Relaxed surfaces of WPt (Pmma)

Miller indices refer to the conventional cell with roughly a = 4.5 Å, b = 2.8 Å, c = 4.9 Å. A slab's termination, or an adsorbate's site, needn't be the most stable one. Unless it was free, the lattice is the bulk crystal's, which may come from another functional.

A (001) slab (6 Pt and 6 W atoms), relaxed in r2SCAN:
12
Lattice="2.7401 0 0 0 4.4855 0 0 0 28.0158" pbc="T T F"
Pt 1.37 1.121 7.531
W 0 3.364 8.193
W 0 1.121 9.848
Pt 1.37 3.364 10.716
Pt 1.37 1.121 12.338
W 0 3.364 13.199
W 0 1.121 14.817
Pt 1.37 3.364 15.678
Pt 1.37 1.121 17.3
W 0 3.364 18.168
W 0 1.121 19.823
Pt 1.37 3.364 20.485

A (100) slab (6 Pt and 6 W atoms), relaxed in r2SCAN:
12
Lattice="2.7401 0 0 0 4.9635 0 0 0 25.9537" pbc="T T F"
W 0 1.684 7.444
Pt 1.37 4.058 7.384
Pt 1.37 0.791 9.616
W 0 3.274 9.57
Pt 1.37 4.15 11.85
W 0 1.67 11.878
Pt 1.37 0.814 14.104
W 0 3.293 14.075
Pt 1.37 4.173 16.338
W 0 1.69 16.384
W 0 3.279 18.51
Pt 1.37 0.906 18.57

A (011) slab (12 Pt and 12 W atoms), relaxed in r2SCAN:
24
Lattice="4.4855 0 0 0 5.6696 0 0 0 27.5146" pbc="T T F"
Pt 1.121 0.041 7.458
W 1.121 2.81 7.497
Pt 3.364 1.583 8.064
W 3.364 4.379 8.186
W 1.121 1.49 9.709
Pt 1.121 4.304 9.824
W 3.364 2.921 10.476
Pt 3.364 0.079 10.559
W 1.121 0.132 12.208
Pt 1.121 2.955 12.163
Pt 3.364 4.38 12.942
W 3.364 1.558 12.958
Pt 1.121 1.662 14.573
W 1.121 4.484 14.556
W 3.364 0.241 15.307
Pt 3.364 3.087 15.352
Pt 1.121 0.293 16.955
W 1.121 3.121 17.039
Pt 3.364 1.738 17.69
W 3.364 4.552 17.805
W 1.121 1.663 19.329
Pt 1.121 4.459 19.45
W 3.364 3.232 20.017
Pt 3.364 0.331 20.057

A (111) slab (14 Pt and 14 W atoms), relaxed in r2SCAN:
28
Lattice="5.2562 0 0 1.4285 5.4867 0 0 0 27.8018" pbc="T T F"
Pt 5.094 1.607 7.424
W 5.769 4.256 7.492
W 2.405 2.279 7.742
Pt 3.132 5.064 7.756
W 4.301 3.259 9.425
Pt 3.619 0.511 9.496
W 1.006 1.291 9.789
Pt 1.656 4.019 9.87
W 2.871 2.235 11.607
Pt 3.579 4.987 11.599
W 4.778 0.278 11.977
Pt 5.49 3.008 11.977
W 1.442 1.238 13.715
Pt 2.157 3.979 13.721
Pt 4.07 2.011 14.081
W 4.785 4.753 14.087
W 5.277 0.226 15.825
Pt 5.994 2.983 15.825
Pt 2.648 1.004 16.203
W 3.356 3.756 16.194
Pt 4.571 1.972 17.932
W 5.221 4.7 18.013
Pt 2.608 5.48 18.306
W 1.926 2.731 18.377
Pt 3.096 0.927 20.046
W 3.822 3.711 20.059
W 0.458 1.735 20.31
Pt 6.389 4.384 20.378
